Relaxed structures: Fm-3m Rh2P(100) on Fm-3m TiN(100)

5 cells of Rh2P(100) on 8 of TiN(100), with [031] along [001]; the film is strained by −2.6% and −2.6% in the plane and +1.2% along its normal. The learned potential PET-MAD placed the film on the substrate, for up to three pairs of terminations. DFT then relaxed up to 6 Å on each side of the interface, with the rest of the substrate held and the rest of the film rigid, and the same atoms of each slab alone.

The interface (48 N, 25 P, 50 Rh and 48 Ti atoms), relaxed in r2SCAN+rVV10:
171
Lattice="5.9858 5.9858 0 -5.9858 5.9858 0 0 0 38.4" pbc="T T F"
N -2.991 2.993 6.631
N 0.001 2.993 6.631
N -5.984 5.985 6.631
N -2.992 5.985 6.631
N 0.001 5.985 6.631
N 2.994 5.985 6.631
N -2.992 8.978 6.631
N 0.001 8.978 6.631
Ti -1.496 4.487 6.814
Ti 1.496 4.487 6.814
Ti -4.489 7.48 6.814
Ti -1.496 7.48 6.814
Ti 1.496 7.48 6.814
Ti 4.489 7.48 6.814
Ti -1.496 10.473 6.814
Ti 1.496 10.473 6.814
Ti -0.002 2.991 8.815
Ti 2.991 2.991 8.815
N -1.497 4.488 8.794
N 1.496 4.488 8.794
Ti -2.995 5.984 8.815
Ti -0.002 5.984 8.815
Ti 2.991 5.984 8.815
Ti 5.984 5.984 8.815
N -4.49 7.481 8.794
N -1.497 7.481 8.794
N 1.496 7.481 8.794
N 4.489 7.481 8.794
Ti -0.002 8.977 8.815
Ti 2.991 8.977 8.815
N -1.497 10.473 8.794
N 1.496 10.473 8.794
Ti 1.494 1.496 10.895
N -0.001 2.992 10.924
N 2.992 2.992 10.924
Ti -1.499 4.489 10.895
Ti 1.494 4.489 10.895
Ti 4.487 4.489 10.895
N -2.993 5.984 10.924
N -0.001 5.984 10.924
N 2.992 5.984 10.924
N 5.985 5.984 10.924
Ti -1.499 7.482 10.895
Ti 1.494 7.482 10.895
Ti 4.487 7.482 10.895
N -0.001 8.977 10.924
N 2.992 8.977 10.924
Ti 1.494 10.475 10.895
Ti 0 0 13.025
N 1.496 1.496 13.01
Ti -0.002 2.99 13.047
Ti 2.99 2.992 13.037
N -1.501 4.486 13.009
N 1.497 4.486 13.009
N 4.487 4.489 13.01
Ti -2.997 5.987 13.047
Ti -0.001 5.985 13.044
Ti 2.992 5.983 13.047
N -1.501 7.484 13.009
N 1.498 7.484 13.009
N 4.487 7.482 13.01
Ti 0 8.979 13.047
Ti 2.991 8.978 13.037
N 1.495 10.473 13.01
Ti 1.464 1.479 15.121
Ti -4.507 4.518 15.121
Ti -1.504 4.481 15.111
Ti 1.503 4.484 15.111
Ti -1.505 7.487 15.111
Ti 1.5 7.489 15.112
Ti 4.503 7.451 15.121
Ti -1.467 10.491 15.121
N -0.004 2.996 15.173
N 2.992 2.992 15.183
N -2.991 5.988 15.173
N -0.002 5.985 15.176
N 2.988 5.982 15.173
N 5.984 5.985 15.221
N 0.001 8.975 15.173
N 2.991 8.978 15.183
Ti 0.001 3.016 17.227
Ti -2.97 5.983 17.227
Ti -0.001 5.984 17.25
Ti 2.967 5.988 17.228
Ti -0.005 8.953 17.228
N 1.469 1.526 17.265
Ti -2.994 2.993 17.274
Ti 2.99 2.992 17.273
N -4.46 4.514 17.265
N -1.486 4.471 17.258
N 1.513 4.5 17.258
N -1.516 7.47 17.258
N 1.483 7.499 17.258
N 4.458 7.455 17.265
N -1.472 10.444 17.265
Ti 5.985 5.985 17.443
Rh 0.643 1.81 19.398
Rh -0.841 4.292 19.357
Rh 1.691 5.143 19.357
Rh -4.175 5.341 19.398
Rh 4.175 6.627 19.398
Rh -1.692 6.824 19.357
Rh 0.839 7.675 19.357
Rh -0.642 10.16 19.398
Rh -2.99 8.976 19.694
Rh 2.992 8.976 19.694
P -1.106 2.404 20.818
P 3.58 4.879 20.818
P 0 5.984 20.762
P -3.581 7.09 20.818
P 1.105 9.565 20.818
Rh 0.634 1.782 22.187
Rh -0.59 4.186 22.162
Rh -4.203 5.35 22.186
Rh 1.798 5.395 22.162
Rh -1.799 6.573 22.161
Rh 4.201 6.619 22.186
Rh 0.588 7.783 22.162
Rh -0.635 10.186 22.186
Rh 2.992 2.991 22.303
Rh 2.992 8.977 22.303
P 1.19 3.598 23.601
P -2.388 4.794 23.601
P 5.985 5.984 23.6
P 2.386 7.175 23.601
P -1.192 8.371 23.601
Rh 0.598 1.794 24.98
Rh 2.992 2.991 24.98
Rh -0.599 4.189 24.98
Rh -4.191 5.386 24.98
Rh 1.795 5.386 24.98
Rh -1.797 6.583 24.98
Rh 4.189 6.583 24.98
Rh 0.598 7.78 24.98
Rh 2.992 8.977 24.98
Rh -0.599 10.174 24.98
P -1.198 2.393 26.371
P 3.591 4.787 26.371
P -0.001 5.984 26.371
P -3.592 7.181 26.371
P 1.196 9.576 26.371
Rh 0.597 1.794 27.746
Rh -0.599 4.188 27.745
Rh -4.191 5.385 27.745
Rh 1.795 5.386 27.746
Rh -1.797 6.583 27.746
Rh 4.189 6.582 27.745
Rh 0.598 7.779 27.745
Rh -2.994 8.976 27.745
Rh 2.992 8.977 27.746
Rh -0.6 10.174 27.746
P -0.001 0 29.144
P 1.196 3.591 29.144
P -2.395 4.789 29.144
P 2.393 7.183 29.144
P -1.198 8.38 29.144
Rh 0.598 1.796 30.534
Rh -2.994 2.993 30.534
Rh 2.992 2.993 30.534
Rh -0.599 4.19 30.534
Rh -4.191 5.387 30.534
Rh 1.795 5.387 30.534
Rh -1.796 6.584 30.534
Rh 4.189 6.584 30.534
Rh 0.598 7.781 30.534
Rh -0.599 10.176 30.534
P -1.198 2.394 31.814
P 3.591 4.788 31.814
P -0.001 5.985 31.814
P -3.592 7.183 31.814
P 1.196 9.577 31.814

The strained slab of Fm-3m Rh2P(100) alone (25 P and 50 Rh atoms), relaxed in r2SCAN+rVV10:
75
Lattice="5.9858 5.9858 0 -5.9858 5.9858 0 0 0 25.6" pbc="T T F"
Rh 0.598 1.796 6.632
Rh -2.994 2.993 6.632
Rh 2.992 2.992 6.633
Rh -0.6 4.189 6.633
Rh -4.191 5.386 6.633
Rh 1.795 5.387 6.632
Rh -1.797 6.584 6.632
Rh 4.189 6.583 6.633
Rh 0.597 7.781 6.633
Rh -0.599 10.176 6.632
P -1.198 2.393 7.915
P 3.59 4.787 7.915
P -0.001 5.984 7.915
P -3.593 7.181 7.915
P 1.196 9.576 7.915
Rh 0.597 1.793 9.342
Rh 2.991 2.99 9.342
Rh -0.6 4.188 9.342
Rh -4.191 5.385 9.342
Rh 1.794 5.385 9.342
Rh -1.797 6.582 9.342
Rh 4.189 6.582 9.342
Rh 0.597 7.779 9.342
Rh 2.991 8.976 9.342
Rh -0.6 10.173 9.342
P 1.195 3.589 10.718
P -2.396 4.786 10.718
P 2.393 7.18 10.718
P -1.199 8.377 10.718
P -0.002 11.969 10.718
Rh 0.597 1.793 12.1
Rh -0.6 4.187 12.1
Rh -4.192 5.384 12.1
Rh 1.794 5.384 12.1
Rh -1.797 6.581 12.1
Rh 4.188 6.581 12.1
Rh 0.597 7.778 12.1
Rh -2.995 8.976 12.1
Rh 2.991 8.976 12.1
Rh -0.6 10.173 12.1
P -1.199 2.391 13.491
P 3.59 4.785 13.491
P -0.002 5.983 13.491
P -3.593 7.18 13.491
P 1.195 9.574 13.491
Rh 0.596 1.792 14.866
Rh -0.6 4.186 14.865
Rh -4.192 5.383 14.865
Rh 1.794 5.384 14.866
Rh -1.798 6.581 14.866
Rh 4.188 6.58 14.865
Rh 0.597 7.778 14.865
Rh -2.995 8.975 14.865
Rh 2.991 8.975 14.866
Rh -0.601 10.172 14.866
P 1.195 3.59 16.264
P -2.396 4.787 16.264
P 5.984 5.984 16.264
P 2.392 7.181 16.264
P -1.199 8.379 16.264
Rh 0.597 1.794 17.654
Rh 2.991 2.991 17.654
Rh -0.6 4.188 17.654
Rh -4.192 5.385 17.654
Rh 1.794 5.386 17.654
Rh -1.797 6.583 17.654
Rh 4.188 6.582 17.654
Rh 0.597 7.779 17.654
Rh 2.991 8.977 17.654
Rh -0.6 10.174 17.654
P -1.199 2.392 18.934
P 3.59 4.787 18.934
P -0.002 5.984 18.934
P -3.593 7.181 18.934
P 1.196 9.575 18.934
